Relaxed structures from a DFT study of interstitial O near the interface of amorphous HfO2 on amorphous SiO2

They can include metastable forms and reference structures, such as a clean host or a free molecule. Learned potentials proposed many of the starting structures, and made any amorphous part.

A periodic cell (Hf80O301Si70, charge +1, net moment 1 μB), relaxed in HSE06:
451
Lattice="11 11 0 -11 11 0 0 0 24.3671" pbc="T T T"
O -3.904 14.74 0.042
Si 7.977 13.431 0.147
O 7.105 14.844 0.052
Hf -7.448 10.751 0.23
Si -2.952 13.437 0.205
Hf -2.959 18.404 0.156
Hf 3.244 10.75 0.289
O 0.827 8.614 0.433
O 1.201 3.241 0.527
O 1.145 14.315 0.59
O 0.823 19.621 0.708
Hf 4.323 7.605 0.909
O -3.941 12.319 0.923
O 7.034 12.315 0.914
O -1.701 2.85 1.007
Hf -6.48 7.296 1.032
Hf -0.375 4.642 1.062
O -2.082 5.91 1.132
O 6.233 8.002 1.204
O -5.855 9.485 1.186
Hf -0.228 10.19 1.175
O -1.696 13.882 1.165
Hf -0.426 15.691 1.205
O -2.036 8.792 1.282
O 1.48 11.25 1.339
Hf -0.161 21.324 1.333
O -4.572 6.728 1.425
O -9.27 11.127 1.362
O -1.954 19.805 1.423
Hf 7.321 10.184 1.507
Hf -3.637 10.277 1.569
O -2.305 16.911 1.565
O 3.394 9.283 1.868
O -6.9 11.848 1.935
O 3.897 11.865 1.92
O -1.83 11.24 1.954
O 9.112 11.248 2.01
Hf -8.727 13.037 2.014
Hf 2.2 13.158 2.109
O -6.802 9.188 2.228
O 0.615 5.878 2.29
O 0.587 16.972 2.353
Hf -3.485 5.166 2.488
O 3.408 6.724 2.483
O 4.12 14.305 2.451
O 3.331 17.66 2.48
O -6.938 14.41 2.553
Hf 5.602 12.946 2.748
Hf -5.349 13.061 2.778
O 7.283 14.115 2.845
O 0.193 1.651 2.884
O 0.095 8.99 2.883
O 5.794 10.82 2.909
Hf -1.89 2.075 3.097
O -1.359 4.241 3.059
O -4.916 11.017 3.119
O 0.271 12.789 3.096
O -3.595 14.02 3.098
O 0.16 20.19 3.074
Hf 1.581 7.574 3.233
O -3.543 9.045 3.163
Hf -1.696 12.941 3.169
O 1.278 3.372 3.318
Hf -1.756 8.134 3.323
O 7.529 9.214 3.309
O -1.179 15.195 3.298
Hf -3.102 16.027 3.293
Hf 1.568 18.678 3.293
O 1.801 14.767 3.391
Hf -1.699 19.328 3.445
Hf 3.618 10.461 3.515
O -5.222 5.262 3.599
Hf 3.99 5.147 3.705
Hf -7.115 10.648 3.735
Hf 3.739 15.933 3.672
O -5.039 16.501 3.66
O -2.898 6.451 3.921
O -8.51 12.071 3.927
O 2.525 12.07 3.979
Hf 0.154 4.989 4.283
O 8.091 11.709 4.336
O -0.221 7.074 4.427
O -8.166 8.908 4.356
O -2.618 11.499 4.383
Hf 0.368 16.079 4.386
O -2.698 17.73 4.374
O 2.078 5.946 4.544
O 2.658 8.776 4.465
O -0.129 18.175 4.467
O -5.934 12.721 4.618
O 5.337 12.714 4.679
O 2.131 17.11 4.695
Hf 6.596 10.16 4.84
Hf -4.143 9.954 4.912
Hf 1.061 2.009 5.023
O -1.073 2.421 5.098
Hf 1.113 13.027 5.075
O -1.984 8.866 5.222
O 4.609 10.196 5.201
O 3.775 3.932 5.323
O -6.132 10.176 5.339
O -1.033 13.406 5.276
O -1.765 20.152 5.326
Hf -4.486 6.08 5.415
O -4.845 8.101 5.415
O 6.093 8.22 5.443
O 3.805 14.87 5.383
O -3.368 15.512 5.491
O 4.422 6.331 5.556
O 4.463 17.262 5.594
O 1.16 3.92 5.744
O -10.777 11.22 5.674
O 0.25 11.232 5.731
O -3.621 4.325 5.833
O 1.232 14.93 5.832
Hf -4.498 17.287 5.759
O -0.979 5.306 5.982
Hf -6.815 8.341 6.138
Hf 4.063 8.406 6.149
Hf 9.142 11.347 6.05
O -0.836 16.398 6.086
Hf -1.818 11.527 6.197
Hf -1.211 7.303 6.304
Hf -1.204 18.39 6.288
Hf 4.431 13.216 6.411
Hf -6.655 13.284 6.413
Hf -2.017 3.622 6.629
Hf 2.63 5.194 6.559
O -8.649 12.685 6.647
Hf -1.916 14.73 6.635
O -3.666 10.73 6.722
O 7.249 10.679 6.674
O 2.406 12.668 6.691
Hf 2.756 16.194 6.655
O -3.033 6.755 6.979
O 0.425 8.112 7.118
O -2.988 17.863 7.104
O 0.462 19.105 7.145
O 8.38 12.802 7.189
O -2.723 12.98 7.2
Hf 0.826 21.144 7.226
O -8.229 9.757 7.306
Hf 0.802 10.14 7.282
O 3.061 7.046 7.407
O 2.742 9.74 7.372
O 4.858 11.544 7.549
O -6.146 11.62 7.536
O 3.151 18.06 7.476
O -5.162 13.961 7.607
O 9.79 10.341 7.747
O 5.87 13.849 7.702
O -1.222 10.352 7.768
O 3.349 3.736 7.93
O 5.033 8.739 7.9
O -5.927 8.756 7.901
O 0.002 3.088 8.04
O 1.154 5.563 7.989
O -0.007 14.111 8.046
O 3.398 14.713 7.993
O 5.819 5.824 8.075
O 1.247 16.551 8.057
O -5.283 5.76 8.245
Hf -4.299 12.048 8.264
Hf 6.741 11.979 8.268
O -2.211 4.264 8.544
O -2.209 15.309 8.548
Hf 1.787 2.282 8.57
Hf 1.812 13.293 8.576
O -10.131 11.482 8.701
O 0.839 11.519 8.739
Hf 1.628 7.449 8.789
Hf 1.654 18.454 8.816
Hf -3.288 6.038 8.881
Hf -6.997 10.355 8.932
Hf 3.996 10.359 8.977
Hf -3.23 17.088 8.992
O -1.254 6.555 9.19
O -1.224 17.562 9.239
Hf -0.222 4.67 9.263
Hf 5.084 15.024 9.323
Hf -5.922 15.062 9.253
Hf -0.187 15.69 9.288
Hf -6.129 7.374 9.356
Hf 4.878 7.399 9.371
O -7.68 12.295 9.512
O 3.308 12.288 9.544
O 0.402 8.98 9.57
O 6.057 10.448 9.601
O -4.933 10.484 9.583
O -2.587 12.169 9.649
O 0.401 19.973 9.606
O -7.843 8.539 9.656
O 3.155 8.496 9.668
Hf 10.064 10.827 9.728
O 8.395 12.127 9.667
O -4.078 7.617 9.792
O 6.902 7.637 9.839
Hf -0.946 10.856 9.768
O 3.781 5.802 9.923
O -5.045 13.246 10.042
O 3.714 16.834 9.985
O 5.939 13.203 10.137
O -4.129 4.626 10.223
O -4.165 15.668 10.202
O 1.369 3.575 10.293
O 1.364 14.571 10.321
O 1.033 6.288 10.479
O 1.016 17.296 10.511
O -1.964 9.298 10.645
Hf 7.953 13.928 10.616
Hf -3.035 13.955 10.593
O 9.032 9.303 10.661
O -1.177 3.72 10.921
Hf -0.631 7.701 10.874
O -1.174 14.742 10.929
Hf -0.612 18.715 10.908
Hf -3.976 9.364 10.98
Hf 7.03 9.383 11.023
O -7.033 14.659 11.018
O -0.182 0.943 11.118
O 3.954 14.657 11.07
O -0.226 11.947 11.19
O -5.896 8.348 11.284
O 5.089 8.35 11.31
O -7.107 10.602 11.269
O 3.875 10.598 11.3
Hf -6.816 12.679 11.401
Hf 4.183 12.681 11.446
Hf 2.578 5.084 11.471
Hf 2.562 16.102 11.489
Hf 0.253 2.638 11.909
O -2.031 6.641 11.876
Hf 0.254 13.652 11.948
O -2.052 17.644 11.872
Si -6.834 9.318 12.206
Si 4.158 9.316 12.239
O -3.668 10.885 12.165
O 7.309 10.914 12.185
O -8.641 12.899 12.336
O 2.338 12.896 12.386
O -3.149 13.432 12.441
O 7.833 13.452 12.479
O 0.321 7.934 12.56
O 0.332 18.912 12.592
O -5.563 12.568 12.899
O 1.057 4.361 12.963
O 3.487 5.894 13.037
O -3.756 8.189 12.955
O 7.252 8.209 12.963
O -8.098 8.708 12.996
O 5.413 12.573 12.963
O 1.001 15.4 13.014
O 3.492 16.944 13.006
O 2.909 8.706 13.053
Si -4.002 12.183 13.053
Si 6.98 12.206 13.084
Si -2.616 7.043 13.3
Si -2.624 18.043 13.304
O -5.792 9.729 13.411
O 5.206 9.737 13.435
O 0.321 1.939 13.784
Si -9.16 12.437 13.834
O 0.311 12.983 13.833
Si 1.809 12.417 13.879
O 1.827 10.835 13.968
O -9.059 10.865 13.961
O -3.28 5.832 14.123
Si 0.036 7.617 14.107
Si -4.824 8.67 14.141
Si 6.171 8.663 14.147
O -3.303 16.836 14.122
Si 0.03 18.643 14.142
O -1.326 4.149 14.217
O -1.567 7.784 14.292
O -1.578 18.793 14.293
Si 0.259 4.572 14.411
Si 4.347 6.027 14.392
O -5.623 7.315 14.448
O 5.379 7.297 14.391
Si -8.726 9.366 14.354
Si 2.248 9.366 14.394
O -1.336 15.208 14.418
Si 4.335 17.055 14.366
Si 0.259 15.619 14.487
O 0.426 6.153 14.619
O -3.561 11.908 14.584
O 7.454 11.912 14.599
O -5.929 15.588 14.623
O 5.081 15.625 14.568
O 0.423 17.201 14.706
O 2.822 13.029 14.95
O -8.197 13.142 14.894
O 0.932 19.703 14.942
O 0.943 8.628 14.963
Si -2.577 4.735 15.092
Si -2.629 15.819 15.198
O -3.907 9.377 15.268
O 7.069 9.368 15.286
O -7.624 9.318 15.524
O 3.333 9.394 15.584
O -3.763 3.802 15.702
Si -3.251 10.827 15.723
O 3.448 17.27 15.717
O 0.73 3.902 15.8
O 3.574 6.312 15.805
Si 7.665 10.834 15.755
O -3.771 14.801 15.758
Si 5.625 14.914 15.923
O 0.798 14.966 15.86
Si -5.39 14.851 15.971
O -1.669 10.887 16.128
O 5.011 13.447 16.221
O 9.204 10.88 16.284
O -6.043 13.389 16.255
O -1.837 5.393 16.364
Si -7.604 12.971 16.384
Si 3.485 12.971 16.417
O -2.064 16.655 16.462
O 0.448 12.466 16.713
O 0.301 1.452 16.818
O -7.94 11.498 16.923
Si -7.615 9.933 17.012
O 6.79 11.233 17.046
Si 0.906 2.955 17.092
Si 3.409 9.932 17.099
O -3.985 11.194 17.103
O 3.301 11.525 17.086
Si 1.005 13.963 17.102
Si 4.381 6.184 17.215
O -5.927 15.714 17.246
O 5.06 15.807 17.173
Si 4.135 17.149 17.18
Si -0.82 11.634 17.301
O 2.505 2.916 17.355
O 5.666 7.157 17.375
Si 10.027 11.66 17.449
O 2.602 13.943 17.364
O -5.816 7.335 17.509
O -6.159 9.882 17.608
O 4.836 9.605 17.72
Si -2.113 5.685 17.916
O -8.577 9.041 17.946
O -3.497 6.433 18.043
O 2.387 9.117 18.043
O -1.695 12.745 18.112
Si -2.007 16.698 18.067
Si -4.758 10.299 18.178
Si 6.206 10.267 18.175
O 9.155 12.809 18.213
O 2.983 17.387 18.294
O 0.17 3.474 18.446
O 3.364 6.593 18.39
O -0.301 10.559 18.405
O -0.915 6.596 18.455
O 7.152 8.998 18.505
O 0.281 14.384 18.494
Si -4.606 7.421 18.573
O -4.002 8.918 18.559
O 10.441 10.619 18.623
O -0.657 17.424 18.56
Si 6.577 7.492 18.666
O -2.188 15.219 18.658
O -3.192 17.512 18.725
O -2.275 4.33 18.768
Si -1.296 3.094 19.04
Si -1.216 14.005 19.008
Si 2.605 18.818 18.996
Si 2.655 7.888 19.07
O 6.001 11.126 19.506
O -4.934 11.16 19.52
O 1.264 7.368 19.602
Si -0.299 7.2 19.8
O 1.255 18.636 19.804
Si -0.86 10.232 19.891
Si -0.274 18.21 19.914
O -2.318 10.885 19.966
O -5.06 6.964 20.065
O 5.819 7.253 20.069
O -7.284 8.262 20.091
O -0.939 8.648 20.134
Si 9.963 10.18 20.11
O -1.111 19.573 20.169
O 3.534 8.429 20.336
O 8.496 10.755 20.465
Si -3.732 11.318 20.568
O -1.324 13.76 20.621
O -1.307 2.821 20.653
Si 7.056 11.448 20.665
O 7.217 13.041 20.724
O -0.553 6.177 21.034
Si -6.282 7.414 21.027
O 0.067 10.927 21.033
O -3.751 12.862 20.988
Si 4.68 7.611 21.142
O -0.471 17.229 21.192
O 0.023 21.778 21.194
Si -2.647 2.804 21.567
Si -2.589 13.761 21.639
O 3.898 17.16 21.639
O 3.952 6.292 21.736
O -3.923 10.311 21.793
O -3.188 4.278 21.901
O -3.17 15.237 21.916
O 6.372 10.963 22.032
O -5.715 8.371 22.207
O 5.409 8.508 22.302
O 1.075 7.543 22.455
Si 0.459 11.296 22.545
O 1.166 1.76 22.581
Si -0.284 6.6 22.573
Si -10.429 11.231 22.635
O 0.957 12.848 22.634
O 5.226 15.169 22.644
O -5.732 15.251 22.641
Si -0.289 17.652 22.744
O 2.683 4.068 22.797
Si -4.984 9.686 22.789
O 2.586 15.043 22.778
Si 3.874 16.053 22.826
O 1.152 18.468 22.771
Si 3.935 5.137 22.881
O 1.774 10.286 22.933
Si -4.285 4.669 23.019
Si 6.103 9.77 23.044
O 8.482 13.051 23.015
O -1.511 7.502 23.078
O -9.163 10.173 23.063
O -2.311 13.099 23.113
Si -4.232 15.637 23.077
O -4.168 6.237 23.22
O -6.057 10.789 23.228
O -1.487 18.58 23.238
Si 1.649 8.653 23.435
Si 2.031 2.774 23.524
O -4.067 17.17 23.456
O -0.097 5.373 23.607
Si 1.907 13.794 23.559
O -0.589 10.87 23.67
Si 1.696 19.616 23.735
O 3.213 8.595 23.828
O 10.547 11 23.835
O -0.271 16.386 23.764
O 7.468 9.4 23.853
O -4.037 9.225 24.077
O -7.757 8.582 24.235
O 3.002 12.801 24.22
O 3.948 16.832 24.237
O 4.004 5.904 24.298
Hf -2.967 7.369 24.341
O 5.191 10.342 24.265
O -7.885 12.82 24.282

A periodic cell (Hf80O301Si70), relaxed in HSE06:
451
Lattice="11 11 0 -11 11 0 0 0 24.3671" pbc="T T T"
O -3.909 14.718 0.034
O 7.106 14.875 0.053
Hf -7.399 10.805 0.235
Si -2.951 13.42 0.197
Si 7.938 13.433 0.156
Hf -2.999 18.384 0.175
Hf 3.229 10.749 0.289
O 0.801 8.617 0.398
O 1.209 3.239 0.548
O 1.148 14.311 0.582
Hf 4.28 7.587 0.91
O -3.928 12.299 0.914
O 6.935 12.348 0.882
O -1.719 2.834 0.994
Hf -6.454 7.297 1.034
Hf -0.363 4.639 1.067
O -2.062 5.914 1.132
O 1.053 19.641 1.054
O 6.183 7.964 1.197
O -5.798 9.505 1.184
Hf -0.23 10.188 1.166
O -1.692 13.859 1.154
Hf -0.444 15.662 1.211
O -2.029 8.79 1.276
O 1.471 11.256 1.326
O -4.541 6.725 1.411
O -9.148 11.166 1.41
O -2.043 19.747 1.449
Hf 7.262 10.165 1.49
Hf -3.631 10.265 1.568
O -2.334 16.866 1.561
Hf -0.109 21.591 1.601
O 3.363 9.276 1.874
O -6.845 11.867 1.943
O 3.886 11.865 1.908
O -1.82 11.233 1.96
O 8.947 11.24 1.969
Hf -8.694 13.107 2.065
Hf 2.207 13.168 2.104
O -6.716 9.167 2.234
O 0.643 5.878 2.276
O 0.576 16.972 2.32
O 4.117 14.309 2.443
Hf -3.479 5.149 2.466
O 3.396 6.71 2.498
O -6.891 14.405 2.545
O 3.329 17.669 2.45
Hf 5.608 12.959 2.731
O 0.085 1.351 2.807
Hf -5.321 13.051 2.804
O 7.284 14.116 2.832
O 0.103 8.988 2.871
O 5.766 10.836 2.917
O -1.311 4.212 3.029
Hf -1.842 2.037 3.076
O -4.89 11.014 3.133
O 0.283 12.799 3.093
O -3.563 14.005 3.095
Hf 1.484 18.756 3.137
O -3.534 9.032 3.163
Hf -1.686 12.93 3.169
O 0.038 20.283 3.17
Hf 1.582 7.576 3.254
Hf -1.747 8.116 3.311
O 7.446 9.206 3.317
O -1.175 15.193 3.297
Hf -3.109 16.01 3.296
O 1.409 3.433 3.369
O 1.807 14.785 3.37
Hf -1.779 19.338 3.435
Hf 3.62 10.467 3.513
O -5.223 5.273 3.575
Hf 3.961 5.118 3.711
Hf -7.137 10.622 3.701
Hf 3.726 15.96 3.655
O -5.055 16.468 3.668
O -2.89 6.431 3.907
O -8.481 12.086 3.935
O 2.534 12.081 3.976
Hf 0.222 4.943 4.256
O -8.212 8.921 4.268
O -0.213 7.057 4.404
O -2.604 11.487 4.384
O 8.103 11.7 4.351
Hf 0.386 16.111 4.361
O -2.74 17.727 4.375
O -0.161 18.189 4.407
O 2.658 8.785 4.479
O 2.084 5.971 4.589
O -5.877 12.748 4.65
O 5.359 12.714 4.683
O 2.133 17.119 4.675
Hf -4.145 9.951 4.901
Hf 6.585 10.189 4.852
Hf 1.077 2.026 4.993
O -1.043 2.438 5.07
Hf 1.115 13.036 5.069
O -1.97 8.846 5.209
O 4.597 10.205 5.211
O 3.785 3.935 5.348
O -6.152 10.161 5.309
O -1.033 13.396 5.273
O -1.826 20.154 5.342
Hf -4.478 6.078 5.385
O -4.844 8.099 5.41
O 3.803 14.872 5.369
O 6.087 8.233 5.467
O -3.368 15.502 5.494
O 4.424 6.338 5.559
O 4.466 17.26 5.576
O 0.229 0.228 5.673
O 0.256 11.234 5.723
Hf -4.502 17.294 5.738
O 1.17 3.906 5.798
O -3.624 4.324 5.824
O 1.223 14.934 5.817
O -0.955 5.289 5.957
Hf 9.152 11.339 6.046
Hf -6.822 8.331 6.117
O -0.833 16.408 6.058
Hf 4.066 8.405 6.153
Hf -1.815 11.529 6.197
Hf -1.189 7.279 6.276
Hf -1.209 18.398 6.256
Hf 4.442 13.223 6.397
Hf -6.65 13.279 6.417
Hf -2.008 3.627 6.599
Hf 2.631 5.193 6.573
O -8.646 12.677 6.643
Hf -1.904 14.736 6.619
Hf 2.748 16.195 6.627
O -3.662 10.727 6.716
O 7.251 10.686 6.694
O 2.413 12.67 6.684
O -3.014 6.744 6.963
O 0.429 8.108 7.12
O -2.981 17.85 7.098
O 0.453 19.107 7.132
O 8.398 12.806 7.178
O -2.718 12.984 7.199
Hf 0.834 21.149 7.208
O -8.223 9.742 7.284
Hf 0.807 10.139 7.267
O 3.081 7.043 7.437
O 2.743 9.736 7.385
O -6.136 11.604 7.527
O 3.149 18.053 7.463
O 4.859 11.554 7.556
O -5.16 13.95 7.622
O 9.804 10.336 7.748
O 5.877 13.851 7.703
O -1.212 10.352 7.766
O 3.351 3.731 7.949
O -5.927 8.743 7.877
O 5.035 8.748 7.912
O 1.152 5.57 8.003
O 0.009 14.105 8.047
O 3.4 14.718 7.986
O 1.241 16.552 8.048
O 0.005 3.071 8.068
O 5.813 5.818 8.091
O -5.281 5.757 8.241
Hf -4.292 12.042 8.258
Hf 6.754 11.98 8.258
O -2.198 4.268 8.519
O -2.193 15.309 8.535
Hf 1.793 2.276 8.558
Hf 1.826 13.288 8.568
O -10.109 11.464 8.703
O 0.852 11.51 8.733
Hf 1.632 7.455 8.797
Hf 1.65 18.453 8.799
Hf -3.281 6.031 8.861
Hf -6.996 10.349 8.915
Hf 4.003 10.362 8.979
Hf -3.229 17.078 8.981
O -1.258 6.545 9.219
Hf -0.22 4.664 9.265
Hf -6.123 7.37 9.341
Hf 5.087 15.022 9.316
Hf -5.917 15.057 9.258
Hf -0.181 15.685 9.285
O -1.228 17.55 9.263
Hf 4.878 7.396 9.37
O -7.67 12.287 9.507
O -7.838 8.533 9.642
O 0.399 8.976 9.586
O -4.932 10.468 9.574
O 6.068 10.451 9.603
O -2.583 12.152 9.647
O 3.314 12.292 9.556
O 0.404 19.963 9.611
O 3.158 8.5 9.684
Hf 10.079 10.815 9.722
O 8.402 12.123 9.665
O -4.074 7.611 9.783
O 6.907 7.627 9.842
Hf -0.931 10.84 9.765
O 3.786 5.8 9.94
O 3.726 16.83 9.982
O -5.04 13.232 10.051
O 5.941 13.203 10.149
O -4.116 4.617 10.21
O -4.148 15.651 10.2
O 1.375 3.576 10.303
O 1.374 14.572 10.322
O 1.041 6.291 10.49
O 1.026 17.296 10.506
Hf -3.027 13.938 10.592
Hf 7.955 13.916 10.617
O -1.96 9.29 10.653
O 9.04 9.298 10.662
O -1.177 3.715 10.922
Hf -0.629 7.69 10.887
O -1.168 14.73 10.927
Hf -0.607 18.707 10.912
Hf -3.973 9.354 10.971
Hf 7.038 9.379 11.014
O -7.025 14.652 11.022
O -0.175 0.938 11.114
O 3.962 14.658 11.074
O -0.219 11.943 11.185
O -5.892 8.339 11.281
O 5.1 8.351 11.316
O -7.103 10.595 11.264
O 3.889 10.602 11.309
Hf -6.809 12.671 11.392
Hf 2.58 5.078 11.47
Hf 4.202 12.683 11.451
Hf 2.569 16.103 11.478
Hf 0.258 2.634 11.903
O -2.023 6.633 11.901
Hf 0.267 13.647 11.94
O -2.036 17.64 11.9
Si -6.829 9.312 12.198
Si 4.168 9.317 12.243
O -3.675 10.874 12.166
O 7.312 10.901 12.193
O -8.635 12.897 12.333
O 2.348 12.889 12.391
O -3.147 13.42 12.442
O 7.844 13.439 12.483
O 0.327 7.92 12.576
O 0.342 18.911 12.596
O -5.566 12.56 12.902
O 1.05 4.353 12.974
O 3.488 5.885 13.042
O -3.753 8.183 12.963
O 7.26 8.21 12.972
O -8.095 8.705 12.99
O 5.428 12.567 12.979
O 0.998 15.399 13.013
O 3.491 16.944 13.004
O 2.916 8.708 13.054
Si -4.005 12.174 13.051
Si 6.995 12.193 13.094
Si -2.612 7.043 13.319
Si -2.613 18.053 13.324
O -5.793 9.723 13.41
O 5.208 9.736 13.448
O 0.325 1.931 13.782
Si -9.154 12.439 13.83
O 0.314 12.98 13.829
Si 1.809 12.409 13.879
O 1.816 10.827 13.98
O -9.043 10.868 13.963
O -3.28 5.836 14.148
Si 0.039 7.603 14.121
Si -4.826 8.665 14.142
Si 0.038 18.647 14.144
O -1.337 4.136 14.224
Si 6.176 8.661 14.152
O -3.29 16.854 14.157
O -1.563 7.786 14.31
Si -8.717 9.366 14.348
O -1.567 18.811 14.306
Si 0.25 4.555 14.419
Si 4.354 6.023 14.39
O 5.381 7.295 14.39
Si 2.252 9.359 14.397
O -1.333 15.21 14.436
Si 4.328 17.055 14.365
O -5.627 7.311 14.454
Si 0.262 15.621 14.485
O 0.414 6.137 14.638
O -3.567 11.903 14.586
O 7.49 11.894 14.606
O -5.914 15.588 14.627
O 5.072 15.624 14.573
O 0.424 17.203 14.707
O -8.197 13.151 14.893
O 0.943 19.705 14.944
O 0.957 8.609 14.974
O 2.82 13.018 14.956
Si -2.582 4.726 15.104
Si -2.616 15.83 15.225
O -3.911 9.373 15.271
O 7.073 9.358 15.299
O -7.614 9.314 15.517
O 3.339 9.394 15.587
O -3.776 3.802 15.713
Si -3.25 10.822 15.722
O 3.431 17.269 15.711
O 0.712 3.877 15.809
O 3.58 6.307 15.804
Si 7.67 10.822 15.775
O -3.761 14.812 15.782
Si 5.612 14.915 15.93
O 0.811 14.97 15.857
Si -5.382 14.854 15.979
O -1.666 10.888 16.121
O 5.005 13.445 16.228
O -6.043 13.393 16.259
O -1.832 5.365 16.379
O 9.194 10.851 16.352
Si -7.605 12.976 16.383
Si 3.481 12.964 16.422
O -2.037 16.662 16.488
O 0.447 12.472 16.707
O 0.292 1.432 16.856
O -7.934 11.498 16.912
Si -7.609 9.935 17.001
O 6.764 11.232 17.042
Si 0.896 2.94 17.107
Si 3.404 9.926 17.103
O -3.973 11.184 17.111
O 3.3 11.52 17.096
Si 1.005 13.966 17.099
Si 4.388 6.185 17.212
O 5.032 15.806 17.176
Si 4.107 17.148 17.179
Si -0.821 11.638 17.295
O -5.924 15.714 17.253
O 2.498 2.909 17.361
O 5.676 7.156 17.366
O 2.6 13.937 17.37
O -5.845 7.334 17.51
Si 10.019 11.651 17.506
O -6.152 9.882 17.592
O 4.824 9.595 17.74
Si -2.134 5.678 17.922
O -8.575 9.051 17.938
O -3.535 6.403 18.009
O 2.374 9.11 18.037
O -1.695 12.751 18.104
Si -1.997 16.708 18.095
Si -4.753 10.284 18.177
Si 6.194 10.269 18.182
O 9.135 12.818 18.227
O 2.951 17.394 18.29
O 3.37 6.592 18.385
O -0.294 10.564 18.396
O 0.161 3.469 18.46
O -0.963 6.622 18.458
O 7.147 9.005 18.508
O 0.276 14.39 18.489
Si -4.624 7.402 18.563
O -4.007 8.894 18.55
O -0.65 17.423 18.617
Si 6.574 7.497 18.666
O 10.444 10.658 18.72
O -2.192 15.225 18.672
O -3.189 17.524 18.735
O -2.28 4.337 18.797
Si -1.218 14.007 19.008
Si 2.604 18.834 18.994
Si -1.305 3.095 19.059
Si 2.643 7.877 19.061
O -4.939 11.136 19.521
O 5.992 11.131 19.509
O 1.25 7.335 19.565
Si -0.311 7.2 19.798
O 1.26 18.688 19.82
Si -0.856 10.24 19.882
O -2.322 10.878 19.928
Si -0.258 18.231 19.957
O -5.066 6.94 20.056
O 5.8 7.255 20.058
O -7.268 8.267 20.073
O -0.919 8.658 20.141
Si 9.946 10.184 20.195
O -1.126 19.575 20.204
O 3.507 8.414 20.336
O 8.467 10.749 20.514
Si -3.727 11.308 20.557
O -1.327 13.761 20.619
O -1.318 2.805 20.668
Si 7.027 11.449 20.688
O 7.197 13.041 20.732
O -0.558 6.17 21.025
Si -6.278 7.416 21.023
O 0.054 10.952 21.023
O -3.749 12.854 20.967
Si 4.659 7.597 21.136
O -0.393 17.265 21.25
O -0.032 21.738 21.338
Si -2.662 2.798 21.579
Si -2.599 13.759 21.632
O 3.885 17.175 21.64
O 3.944 6.268 21.72
O -3.888 10.302 21.784
O -3.184 4.279 21.9
O -3.199 15.226 21.906
O 6.317 10.963 22.04
O -5.695 8.38 22.183
O 5.377 8.501 22.29
O 1.079 7.539 22.429
Si 0.452 11.308 22.539
O 1.145 1.724 22.649
Si -0.277 6.591 22.566
O 0.955 12.859 22.621
O 5.232 15.183 22.624
O -5.76 15.226 22.651
O 2.651 4.057 22.78
Si -4.96 9.686 22.778
Si -10.46 11.201 22.773
O 2.59 15.049 22.774
Si 3.878 16.061 22.825
Si -0.301 17.666 22.813
Si 3.908 5.119 22.874
O 1.763 10.29 22.911
Si -4.282 4.685 23.013
Si 6.074 9.754 23.044
O 8.446 13.041 23.022
O 1.105 18.508 22.999
O -1.501 7.499 23.066
O -2.315 13.092 23.1
Si -4.257 15.619 23.076
O -4.163 6.254 23.199
O -9.188 10.157 23.208
O -6.023 10.801 23.205
O -1.529 18.571 23.257
Si 1.636 8.657 23.411
Si 2.031 2.765 23.543
O -4.107 17.152 23.452
O -0.087 5.366 23.598
Si 1.911 13.796 23.551
O -0.595 10.885 23.663
O 3.196 8.599 23.821
O 7.437 9.373 23.836
O -0.311 16.361 23.774
Si 1.727 19.628 23.948
O 10.562 10.991 24.01
O -4.011 9.221 24.059
O -7.68 8.593 24.243
O 3.005 12.796 24.198
O 3.964 16.83 24.236
O 3.955 5.893 24.286
Hf -2.953 7.366 24.335
O 5.18 10.315 24.284
O -7.84 12.854 24.276
